Relaxed crystal structures

La3O5 (P63/mcm), relaxed in r2SCAN:
{"group": "P6_3/mcm", "cell": {"a": 7.286, "c": 5.196}, "sites": [["La", "6g", 0.3541, 0, 0.25], ["O", "4d", "1/3", "2/3", 0], ["O", "6g", 0.7165, 0, 0.25]]}

La3O5 (C2/m), relaxed in r2SCAN:
{"group": "C2/m", "cell": {"a": 6.937, "b": 3.902, "c": 18.839, "beta": 93.1}, "sites": [["La", "4i", 0.6183, 0, 0.0935], ["La", "4i", 0.3109, 0, 0.2582], ["La", "4i", 0.6531, 0, 0.4178], ["O", "4i", 0.2927, 0, 0.1297], ["O", "4i", 0.6351, 0, 0.2228], ["O", "4i", 0.9824, 0, 0.3379], ["O", "4i", 0.329, 0, 0.4524], ["O", "4i", 0.9253, 0, 0.0259]]}

La3O5 (C2/m), relaxed in r2SCAN:
{"group": "C2/m", "cell": {"a": 6.794, "b": 4.014, "c": 18.888, "beta": 93.28}, "sites": [["La", "4i", 0.2767, 0, 0.0959], ["La", "4i", 0.6407, 0, 0.2602], ["La", "4i", 0.3191, 0, 0.4183], ["O", "4i", 0.6216, 0, 0.13], ["O", "4i", 0.298, 0, 0.2262], ["O", "4i", 0.9796, 0, 0.3393], ["O", "4i", 0.6616, 0, 0.4526], ["O", "4i", 0.921, 0, 0.0253]]}

La3O5 (C2/m), relaxed in r2SCAN:
{"group": "C2/m", "cell": {"a": 6.685, "b": 12.342, "c": 6.395, "beta": 95}, "sites": [["La", "4i", 0.3129, 0, 0.2631], ["La", "8j", 0.3073, 0.3294, 0.2548], ["O", "4i", 0.3446, 0, 0.6451], ["O", "8j", 0.3337, 0.3357, 0.6402], ["O", "4g", 0, 0.3197, 0], ["O", "4i", 0.9227, 0, 0.0746]]}

La3O5 (C2/m), relaxed in r2SCAN:
{"group": "C2/m", "cell": {"a": 13.993, "b": 4.01, "c": 10.913, "beta": 114.27}, "sites": [["La", "4i", 0.1819, 0, 0.0786], ["La", "4i", 0.0221, 0.5, 0.2454], ["La", "4i", 0.3422, 0.5, 0.4308], ["O", "4i", 0.1908, 0.5, 0.2182], ["O", "4i", -0.0112, 0, 0.3463], ["O", "4i", 0.1646, 0.5, 0.4745], ["O", "4i", 0.8441, 0.5, 0.0744], ["O", "4i", 0.0028, 0, 0.0697]]}

La3O5 (P21/c), relaxed in r2SCAN:
{"group": "P2_1/a", "cell": {"a": 6.922, "b": 3.927, "c": 18.883, "beta": 92.35}, "sites": [["La", "4e", 0.6297, 0.0185, 0.0954], ["La", "4e", 0.3154, -0.0077, 0.2598], ["La", "4e", 0.6565, 0.0003, 0.4182], ["O", "4e", 0.301, -0.0143, 0.1303], ["O", "4e", 0.6421, 0.0093, 0.2253], ["O", "4e", 0.986, -0.0039, 0.339], ["O", "4e", 0.3298, 0, 0.4526], ["O", "4e", 0.9339, 0.9092, 0.023]]}

La3O5 (C2/m), relaxed in r2SCAN:
{"group": "C2/m", "cell": {"a": 14.977, "b": 4.094, "c": 8.864, "beta": 104.66}, "sites": [["La", "4i", 0.9812, 0, 0.7029], ["La", "4i", 0.1536, 0.5, 0.0444], ["La", "4i", 0.8126, 0.5, 0.3771], ["O", "4i", 0.899, 0, 0.4392], ["O", "4i", 0.0578, 0.5, 0.7719], ["O", "4i", 0.2374, 0, 0.1089], ["O", "4i", 0.8207, 0.5, 0.6598], ["O", "4i", 0.0504, 0, 0.0265]]}

La3O5 (P-1), relaxed in r2SCAN:
{"group": "P-1", "cell": {"a": 7.76, "b": 3.906, "c": 9.287, "alpha": 84.65, "beta": 103.07, "gamma": 106.92}, "sites": [["La", "2i", 0.2634, 0.1491, 0.5061], ["La", "2i", 0.4013, 0.1592, 0.1425], ["La", "2i", 0.9274, 0.5188, 0.1979], ["O", "2i", 0.2889, 0.6833, 0.3274], ["O", "2i", 0.6471, 0.3348, 0.0094], ["O", "2i", 0.6672, 0.3494, 0.3358], ["O", "2i", 0.97, 1.0128, 0.3456], ["O", "2i", 0.0723, 0.9179, 0.9948]]}

La3O5 (C2/m), relaxed in r2SCAN:
{"group": "C2/m", "cell": {"a": 6.794, "b": 4.014, "c": 94.445, "beta": 93.27}, "sites": [["La", "4i", 0.2765, 0, 0.0192], ["La", "4i", 0.6422, 0, 0.0522], ["La", "4i", 0.1954, 0, 0.0906], ["La", "4i", 0.5612, 0, 0.1236], ["La", "4i", 0.1145, 0, 0.162], ["La", "4i", 0.4784, 0, 0.1948], ["La", "4i", 0.157, 0, 0.2264], ["La", "4i", 0.5188, 0, 0.2591], ["La", "4i", 0.1974, 0, 0.2907], ["La", "4i", 0.5592, 0, 0.3234], ["La", "4i", 0.2379, 0, 0.355], ["La", "4i", 0.5997, 0, 0.3877], ["La", "4i", 0.2784, 0, 0.4194], ["La", "4i", 0.6403, 0, 0.452], ["La", "4i", 0.3191, 0, 0.4837], ["O", "4i", 0.6214, 0, 0.0259], ["O", "4i", 0.2974, 0, 0.0455], ["O", "4i", 0.5402, 0, 0.0973], ["O", "4i", 0.2163, 0, 0.1168], ["O", "4i", 0.4593, 0, 0.1688], ["O", "4i", 0.1358, 0, 0.188], ["O", "4i", 0.4995, 0, 0.2333], ["O", "4i", 0.1763, 0, 0.2522], ["O", "4i", 0.5399, 0, 0.2976], ["O", "4i", 0.2167, 0, 0.3166], ["O", "4i", 0.5804, 0, 0.3619], ["O", "4i", 0.2572, 0, 0.3809], ["O", "4i", 0.621, 0, 0.4262], ["O", "4i", 0.2978, 0, 0.4452], ["O", "4i", 0.6616, 0, 0.4905], ["O", "4i", 0.8175, 0, 0.2106], ["O", "4i", 0.8581, 0, 0.2749], ["O", "4i", 0.8985, 0, 0.3392], ["O", "4i", 0.9391, 0, 0.4035], ["O", "4i", 0.9797, 0, 0.4678], ["O", "4i", 0.9206, 0, 0.005], ["O", "4i", 0.9982, 0, 0.0663], ["O", "4i", 0.8394, 0, 0.0764], ["O", "4i", 0.917, 0, 0.1377], ["O", "4i", 0.7585, 0, 0.1478]]}
